Relaxed structures: Pm-3m TiRu(111) on P63/mmc Ru(0001)

3 cells of TiRu(111) on 7 of Ru(0001), with [1-21] along [5-4-10]; the film is strained by −4.8% and −4.8% in the plane and +5.3% along its normal. The learned potential PET-MAD placed the film on the substrate, for up to three pairs of terminations. DFT then relaxed up to 6 Å on each side of the interface, with the rest of the substrate held and the rest of the film rigid, and the same atoms of each slab alone.

The interface (63 Ru and 21 Ti atoms), relaxed in r2SCAN+rVV10:
84
Lattice="-1.3496 7.0126 0 -5.3983 -4.6751 0 0 0 38.4" pbc="T T F"
Ru -5.397 -3.118 6.963
Ru -4.048 -0.78 6.963
Ru -1.349 -0.78 6.963
Ru -5.397 1.557 6.963
Ru -2.698 1.557 6.963
Ru -4.048 3.895 6.963
Ru -1.349 3.895 6.963
Ru -5.398 -1.558 9.015
Ru -2.699 -1.558 9.015
Ru -4.049 0.779 9.015
Ru -1.349 0.78 9.015
Ru -5.398 3.117 9.015
Ru -2.699 3.117 9.015
Ru -1.349 5.455 9.015
Ru -5.399 -3.118 11.167
Ru -4.049 -0.78 11.167
Ru -1.35 -0.78 11.167
Ru -5.399 1.557 11.167
Ru -2.7 1.557 11.167
Ru -4.049 3.895 11.167
Ru -1.35 3.895 11.167
Ru -5.391 -1.558 13.308
Ru -2.703 -1.56 13.326
Ru -4.071 0.773 13.317
Ru -1.358 0.767 13.309
Ru -5.388 3.103 13.316
Ru -2.712 3.126 13.31
Ru -1.349 5.471 13.315
Ru -5.387 -3.135 15.378
Ru -2.724 1.556 15.378
Ru -1.345 3.916 15.377
Ru -4.032 -0.778 15.454
Ru -1.361 -0.798 15.451
Ru -5.403 1.558 15.524
Ru -4.066 3.912 15.453
Ru -5.461 -1.59 17.408
Ru -1.351 0.846 17.407
Ru -2.648 3.082 17.408
Ru -2.7 -1.558 17.646
Ru -4.029 0.84 17.6
Ru -5.464 3.109 17.606
Ru -1.315 5.402 17.601
Ru -4.884 -0.775 19.619
Ru -0.921 -0.058 19.62
Ru -3.636 3.152 19.622
Ti -1.345 2.334 20.089
Ti -5.399 1.55 20.18
Ti -2.696 -1.566 20.369
Ru -4.522 -3.127 21.357
Ru -3.136 0.796 21.359
Ru -1.781 4.648 21.358
Ti -4.963 -0.786 22.182
Ti -0.887 0.008 22.182
Ti -3.588 3.093 22.181
Ru -2.697 -1.566 23.168
Ru -5.396 1.552 23.167
Ru -1.348 2.331 23.173
Ti -4.495 -3.124 24.04
Ti -3.148 0.771 24.039
Ti -1.798 4.669 24.04
Ru -4.947 -0.786 25.002
Ru -0.898 -0.006 25.002
Ru -3.598 3.11 25.002
Ti -2.698 -1.565 25.933
Ti -5.397 1.552 25.933
Ti -1.348 2.331 25.933
Ru -4.496 -3.123 26.845
Ru -3.146 0.773 26.845
Ru -1.797 4.669 26.845
Ti -4.947 -0.786 27.797
Ti -0.898 -0.007 27.797
Ti -3.597 3.11 27.797
Ru -2.696 -1.564 28.692
Ru -5.395 1.553 28.692
Ru -1.346 2.332 28.692
Ti -4.496 -3.124 29.712
Ti -3.146 0.772 29.712
Ti -1.797 4.668 29.712
Ru -4.946 -0.787 30.5
Ru -0.897 -0.007 30.5
Ru -3.596 3.109 30.5
Ti -2.695 -1.566 31.451
Ti -5.394 1.551 31.451
Ti -1.345 2.33 31.451

The strained slab of Pm-3m TiRu(111) alone (21 Ru and 21 Ti atoms), relaxed in r2SCAN+rVV10:
42
Lattice="-1.3496 7.0126 0 -5.3983 -4.6751 0 0 0 25.6" pbc="T T F"
Ru -4.954 -0.784 6.894
Ru -0.906 -0.005 6.894
Ru -3.605 3.111 6.894
Ti -2.7 -1.565 7.615
Ti -5.399 1.551 7.614
Ti -1.35 2.331 7.615
Ru -4.501 -3.123 8.583
Ru -3.151 0.773 8.583
Ru -1.802 4.669 8.583
Ti -4.949 -0.786 9.439
Ti -0.9 -0.007 9.439
Ti -3.599 3.11 9.439
Ru -2.702 -1.565 10.407
Ru -5.401 1.552 10.407
Ru -1.352 2.331 10.407
Ti -4.5 -3.123 11.32
Ti -3.151 0.773 11.32
Ti -1.801 4.668 11.32
Ru -4.951 -0.785 12.251
Ru -0.902 -0.006 12.251
Ru -3.601 3.11 12.251
Ti -2.702 -1.565 13.181
Ti -5.401 1.552 13.181
Ti -1.352 2.331 13.181
Ru -4.5 -3.123 14.093
Ru -3.15 0.773 14.093
Ru -1.801 4.669 14.093
Ti -4.951 -0.786 15.046
Ti -0.902 -0.006 15.046
Ti -3.601 3.11 15.046
Ru -2.7 -1.564 15.941
Ru -5.399 1.553 15.941
Ru -1.35 2.332 15.941
Ti -4.5 -3.124 16.96
Ti -3.15 0.772 16.96
Ti -1.8 4.668 16.96
Ru -4.949 -0.786 17.748
Ru -0.901 -0.007 17.748
Ru -3.6 3.109 17.748
Ti -2.699 -1.565 18.699
Ti -5.398 1.551 18.699
Ti -1.349 2.331 18.699

The interface (63 Ru and 21 Ti atoms), relaxed in r2SCAN+rVV10:
84
Lattice="-1.3496 7.0126 0 -5.3983 -4.6751 0 0 0 38.4" pbc="T T F"
Ru -5.397 -3.118 7.081
Ru -4.048 -0.78 7.081
Ru -1.349 -0.78 7.081
Ru -5.397 1.557 7.081
Ru -2.698 1.557 7.081
Ru -4.048 3.895 7.081
Ru -1.349 3.895 7.081
Ru -5.398 -1.558 9.133
Ru -2.699 -1.558 9.133
Ru -4.049 0.779 9.133
Ru -1.349 0.78 9.133
Ru -5.398 3.117 9.133
Ru -2.699 3.117 9.133
Ru -1.349 5.455 9.133
Ru -5.399 -3.118 11.285
Ru -4.049 -0.78 11.285
Ru -1.35 -0.78 11.285
Ru -5.399 1.557 11.285
Ru -2.7 1.557 11.285
Ru -4.049 3.895 11.285
Ru -1.35 3.895 11.285
Ru -5.393 -1.577 13.413
Ru -2.695 -1.556 13.429
Ru -4.049 0.767 13.43
Ru -1.362 0.781 13.431
Ru -5.401 3.115 13.405
Ru -2.721 3.114 13.413
Ru -1.345 5.467 13.415
Ru -5.372 -3.17 15.542
Ru -4.049 -0.794 15.549
Ru -1.344 -0.774 15.547
Ru -5.372 1.604 15.54
Ru -2.711 1.559 15.549
Ru -4.105 3.892 15.54
Ru -1.351 3.893 15.451
Ru -5.509 -1.638 17.569
Ru -2.715 3.247 17.572
Ru -1.233 5.398 17.569
Ru -2.675 -1.587 17.666
Ru -4.088 0.765 17.665
Ru -1.346 0.814 17.665
Ru -5.406 3.113 18.427
Ti -4.307 -1.331 19.536
Ti -3.059 2.046 19.535
Ti -2.11 6.286 19.534
Ru -5.058 0.842 20.382
Ru -0.8 1.609 20.381
Ru -3.616 4.549 20.383
Ti -1.358 3.892 21.222
Ti -5.409 3.112 21.279
Ti -2.707 -0.004 21.463
Ru -4.5 -1.547 22.28
Ru -3.15 2.318 22.28
Ru -1.827 6.229 22.28
Ti -4.979 0.782 23.195
Ti -0.894 1.569 23.194
Ti -3.604 4.65 23.194
Ru -2.71 -0.004 24.144
Ru -5.409 3.112 24.115
Ru -1.36 3.892 24.108
Ti -4.509 -1.562 25.05
Ti -3.16 2.334 25.05
Ti -1.81 6.23 25.05
Ru -4.959 0.775 25.981
Ru -0.91 1.555 25.981
Ru -3.61 4.671 25.981
Ti -2.71 -0.004 26.911
Ti -5.409 3.113 26.911
Ti -1.36 3.892 26.911
Ru -4.508 -1.562 27.827
Ru -3.158 2.334 27.827
Ru -1.809 6.23 27.827
Ti -4.958 0.775 28.803
Ti -0.909 1.554 28.803
Ti -3.609 4.671 28.803
Ru -2.708 -0.003 29.62
Ru -5.407 3.114 29.62
Ru -1.359 3.893 29.62
Ti -4.506 -1.563 30.66
Ti -3.157 2.333 30.66
Ti -1.807 6.229 30.66
Ru -4.958 0.775 31.33
Ru -0.91 1.554 31.33
Ru -3.609 4.67 31.33

The strained slab of Pm-3m TiRu(111) alone (21 Ru and 21 Ti atoms), relaxed in r2SCAN+rVV10:
42
Lattice="-1.3496 7.0126 0 -5.3983 -4.6751 0 0 0 25.6" pbc="T T F"
Ti -4.504 -1.566 6.923
Ti -3.153 2.33 6.923
Ti -1.804 6.225 6.923
Ru -4.951 0.771 7.848
Ru -0.903 1.551 7.848
Ru -3.602 4.667 7.848
Ti -2.703 -0.007 8.641
Ti -5.402 3.109 8.641
Ti -1.353 3.889 8.642
Ru -4.505 -1.565 9.64
Ru -3.155 2.331 9.64
Ru -1.806 6.227 9.64
Ti -4.956 0.773 10.561
Ti -0.907 1.552 10.561
Ti -3.606 4.669 10.561
Ru -2.706 -0.006 11.501
Ru -5.405 3.111 11.502
Ru -1.357 3.89 11.502
Ti -4.506 -1.564 12.42
Ti -3.157 2.332 12.42
Ti -1.807 6.228 12.42
Ru -4.956 0.774 13.351
Ru -0.908 1.553 13.351
Ru -3.607 4.67 13.351
Ti -2.707 -0.005 14.282
Ti -5.406 3.112 14.282
Ti -1.357 3.891 14.282
Ru -4.505 -1.564 15.197
Ru -3.155 2.332 15.197
Ru -1.806 6.228 15.197
Ti -4.955 0.773 16.173
Ti -0.906 1.553 16.173
Ti -3.606 4.669 16.173
Ru -2.705 -0.004 16.99
Ru -5.404 3.112 16.99
Ru -1.356 3.891 16.99
Ti -4.503 -1.565 18.03
Ti -3.154 2.331 18.03
Ti -1.804 6.227 18.03
Ru -4.955 0.773 18.7
Ru -0.907 1.552 18.7
Ru -3.606 4.669 18.7
